Relaxed crystal structures

Cs3Bi2V3O12 (C2/c), relaxed in r2SCAN:
{"group": "C2/c", "cell": {"a": 14.867, "b": 14.331, "c": 7.386, "beta": 113.65}, "sites": [["Cs", "4b", 0.5, 0, 0], ["Cs", "4e", 0, 0.018, 0.25], ["Cs", "4e", 0, 0.2731, 0.25], ["Bi", "8f", 0.2736, 0.6541, 0.3513], ["V", "4e", 0, 0.7561, 0.25], ["V", "8f", 0.2426, 0.8893, 0.1322], ["O", "8f", 0.4284, 0.673, 0.5457], ["O", "8f", 0.0747, 0.6882, 0.1891], ["O", "8f", 0.3186, 0.6605, 0.1024], ["O", "8f", 0.1517, 0.429, 0.3604], ["O", "8f", 0.2617, 0.8082, 0.3298], ["O", "8f", 0.3231, 0.4815, 0.3465]]}

Cs3Bi2V3O12 (P63), relaxed in r2SCAN:
{"group": "P6_3", "cell": {"a": 10.624, "c": 8.135}, "sites": [["Bi", "2b", "1/3", "2/3", 0.0803], ["Bi", "2b", "1/3", "2/3", 0.63], ["Cs", "6c", 0.2319, 0.9754, 0.2676], ["V", "6c", 0.4213, 0.3868, 0.2621], ["O", "6c", 0.3872, 0.5312, 0.2288], ["O", "6c", 0.6057, 0.4493, 0.3122], ["O", "6c", 0.4055, 0.2905, 0.0915], ["O", "6c", 0.3117, 0.2742, 0.4049]]}

Cs3Bi2V3O12 (Cc), relaxed in r2SCAN:
{"group": "Cc", "cell": {"a": 14.934, "b": 14.323, "c": 7.37, "beta": 113.81}, "sites": [["Cs", "4a", 0, 0.5191, 0.024], ["Cs", "4a", 0.0014, 0.0192, 0.2499], ["Cs", "4a", 0.0021, 0.2739, 0.2261], ["Bi", "4a", 0.2797, 0.6576, 0.3514], ["Bi", "4a", 0.7317, 0.6498, 0.1506], ["V", "4a", 0.0147, 0.7579, 0.2415], ["V", "4a", 0.2462, 0.8907, 0.1299], ["V", "4a", 0.7604, 0.8878, 0.3628], ["O", "4a", 0.4367, 0.6726, 0.5423], ["O", "4a", 0.581, 0.6705, 0.9515], ["O", "4a", 0.0939, 0.7015, 0.1726], ["O", "4a", 0.9488, 0.6787, 0.2981], ["O", "4a", 0.3215, 0.6612, 0.0994], ["O", "4a", 0.6845, 0.6599, 0.3955], ["O", "4a", 0.1532, 0.4255, 0.3486], ["O", "4a", 0.8492, 0.433, 0.1305], ["O", "4a", 0.2731, 0.8119, 0.3337], ["O", "4a", 0.7474, 0.8042, 0.1718], ["O", "4a", 0.3251, 0.4805, 0.3424], ["O", "4a", 0.6798, 0.4819, 0.1534]]}

Cs3Bi2V3O12 (R-3c), relaxed in r2SCAN:
{"group": "R-3c", "cell": {"a": 10.688, "c": 25.386}, "sites": [["Cs", "18e", 0.6106, 0, 0.25], ["Bi", "12c", 0, 0, 0.1554], ["V", "18e", 0.2591, 0, 0.25], ["O", "36f", 0.1288, 0.9345, 0.1995], ["O", "36f", 0.2485, 0.1986, 0.1044]]}

Cs3Bi2V3O12 (R3c), relaxed in r2SCAN:
{"group": "R3c", "cell": {"a": 10.679, "c": 25.424}, "sites": [["Cs", "18b", 0.6142, 0.0073, 0.262], ["Bi", "6a", 0, 0, 0.1625], ["Bi", "6a", 0, 0, 0.3514], ["V", "18b", 0.2567, -0.0048, 0.257], ["O", "18b", 0.1251, 0.9299, 0.2072], ["O", "18b", 0.1935, 0.0613, 0.3079], ["O", "18b", 0.2452, 0.1936, 0.1109], ["O", "18b", 0.0481, 0.7965, 0.402]]}

Cs3Bi2NbV2O12 (C2/c), relaxed in r2SCAN:
{"group": "C2/c", "cell": {"a": 14.718, "b": 14.544, "c": 7.473, "beta": 112.71}, "sites": [["Cs", "4a", 0, 0, 0], ["Cs", "4e", 0, 0.226, 0.25], ["Cs", "4e", 0, 0.478, 0.25], ["Bi", "8f", 0.2318, 0.3459, 0.159], ["Nb", "4e", 0, 0.7435, 0.25], ["V", "8f", 0.2437, 0.3865, 0.6371], ["O", "8f", 0.0734, 0.3299, 0.9658], ["O", "8f", 0.0834, 0.1826, 0.6879], ["O", "8f", 0.1496, 0.0717, 0.3509], ["O", "8f", 0.1759, 0.4747, 0.6604], ["O", "8f", 0.1855, 0.3391, 0.4038], ["O", "8f", 0.2374, 0.1956, 0.1698]]}

Cs2Bi2V2WO12 (C2/c), relaxed in PBEsol:
{"group": "C2/c", "cell": {"a": 14.824, "b": 13.411, "c": 7.307, "beta": 111.03}, "sites": [["Cs", "4a", 0, 0, 0], ["Cs", "4e", 0, 0.4371, 0.25], ["Bi", "8f", 0.2356, 0.3584, 0.1507], ["V", "8f", 0.2424, 0.393, 0.6408], ["W", "4e", 0, 0.7345, 0.25], ["O", "8f", 0.073, 0.3406, 0.9533], ["O", "8f", 0.0798, 0.1888, 0.6822], ["O", "8f", 0.1599, 0.4767, 0.6524], ["O", "8f", 0.1639, 0.0353, 0.3493], ["O", "8f", 0.1966, 0.3375, 0.4123], ["O", "8f", 0.2329, 0.1907, 0.1529]]}

Cs2Bi2V2WO12 (C2/c), relaxed in r2SCAN:
{"group": "C2/c", "cell": {"a": 15.102, "b": 13.628, "c": 7.258, "beta": 112.04}, "sites": [["Cs", "4a", 0, 0, 0], ["Cs", "4e", 0, 0.4409, 0.25], ["Bi", "8f", 0.2328, 0.3558, 0.157], ["V", "8f", 0.2425, 0.3898, 0.6393], ["W", "4e", 0, 0.7325, 0.25], ["O", "8f", 0.0764, 0.3421, 0.9535], ["O", "8f", 0.0744, 0.1923, 0.6743], ["O", "8f", 0.1671, 0.4767, 0.6606], ["O", "8f", 0.1628, 0.0493, 0.3605], ["O", "8f", 0.1886, 0.3346, 0.4073], ["O", "8f", 0.2328, 0.1932, 0.1536]]}

Cs2Bi2V2MoO12 (Cc), relaxed in r2SCAN:
{"group": "Cc", "cell": {"a": 15.183, "b": 13.614, "c": 7.238, "beta": 112.29}, "sites": [["Cs", "4a", 0.997, 0.5083, 0.025], ["Cs", "4a", -0.0005, 0.0592, 0.2653], ["Bi", "4a", 0.2681, 0.6447, 0.3584], ["Bi", "4a", 0.7316, 0.643, 0.171], ["Mo", "4a", 0.0028, 0.7681, 0.2609], ["V", "4a", 0.2418, 0.8902, 0.154], ["V", "4a", 0.7571, 0.8894, 0.3762], ["O", "4a", 0.4224, 0.6562, 0.5648], ["O", "4a", 0.5774, 0.6585, 0.9694], ["O", "4a", 0.0778, 0.7026, 0.175], ["O", "4a", 0.9344, 0.685, 0.331], ["O", "4a", 0.3128, 0.666, 0.1089], ["O", "4a", 0.6879, 0.6656, 0.4216], ["O", "4a", 0.1616, 0.4476, 0.3767], ["O", "4a", 0.8356, 0.4516, 0.1524], ["O", "4a", 0.269, 0.8082, 0.363], ["O", "4a", 0.7348, 0.8062, 0.17], ["O", "4a", 0.3306, 0.4781, 0.3545], ["O", "4a", 0.6667, 0.4771, 0.1757]]}

Cs2RbBi2NbV2O12 (C2/c), relaxed in PBEsol:
{"group": "C2/c", "cell": {"a": 14.48, "b": 14.23, "c": 7.419, "beta": 112.62}, "sites": [["Rb", "4a", 0, 0, 0], ["Cs", "4e", 0, 0.2265, 0.25], ["Cs", "4e", 0, 0.4798, 0.25], ["Bi", "8f", 0.2346, 0.3492, 0.156], ["Nb", "4e", 0, 0.7486, 0.25], ["V", "8f", 0.2474, 0.3912, 0.64], ["O", "8f", 0.0716, 0.3275, 0.964], ["O", "8f", 0.0841, 0.1752, 0.6844], ["O", "8f", 0.1426, 0.066, 0.341], ["O", "8f", 0.1769, 0.4834, 0.6547], ["O", "8f", 0.1899, 0.341, 0.4086], ["O", "8f", 0.2383, 0.1905, 0.1671]]}

Cs3Bi2V2O8(AsO4) (C2/c), relaxed in PBEsol:
{"group": "C2/c", "cell": {"a": 14.536, "b": 14.308, "c": 7.355, "beta": 113.69}, "sites": [["Cs", "4a", 0, 0, 0], ["Cs", "4e", 0, 0.2273, 0.25], ["Cs", "4e", 0, 0.4829, 0.25], ["Bi", "8f", 0.232, 0.3436, 0.1483], ["V", "8f", 0.2431, 0.3907, 0.6307], ["As", "4e", 0, 0.7478, 0.25], ["O", "8f", 0.0656, 0.3255, 0.9475], ["O", "8f", 0.0809, 0.1844, 0.6945], ["O", "8f", 0.1478, 0.0716, 0.3602], ["O", "8f", 0.1773, 0.4855, 0.6458], ["O", "8f", 0.182, 0.3391, 0.398], ["O", "8f", 0.2386, 0.188, 0.1656]]}

Cs3Bi2NbV2O12 (Cc), relaxed in r2SCAN:
{"group": "Cc", "cell": {"a": 15.071, "b": 14.383, "c": 7.478, "beta": 113.64}, "sites": [["Cs", "4a", 0, 0.5231, 0.024], ["Cs", "4a", -0.007, 0.0192, 0.2567], ["Cs", "4a", -0.0046, 0.2739, 0.2054], ["Bi", "4a", 0.2777, 0.6548, 0.3643], ["Bi", "4a", 0.7251, 0.6498, 0.1472], ["V", "4a", 0.014, 0.7603, 0.2306], ["Nb", "4a", 0.2396, 0.8865, 0.131], ["V", "4a", 0.7554, 0.8856, 0.3706], ["O", "4a", 0.4327, 0.6689, 0.5412], ["O", "4a", 0.5788, 0.6706, 0.9413], ["O", "4a", 0.0933, 0.7112, 0.1544], ["O", "4a", 0.9549, 0.6763, 0.2879], ["O", "4a", 0.311, 0.6647, 0.1057], ["O", "4a", 0.6731, 0.6632, 0.3789], ["O", "4a", 0.1479, 0.4247, 0.3446], ["O", "4a", 0.8492, 0.4317, 0.1273], ["O", "4a", 0.2729, 0.807, 0.3565], ["O", "4a", 0.7463, 0.8046, 0.1822], ["O", "4a", 0.3224, 0.4773, 0.3585], ["O", "4a", 0.6717, 0.4877, 0.1562]]}
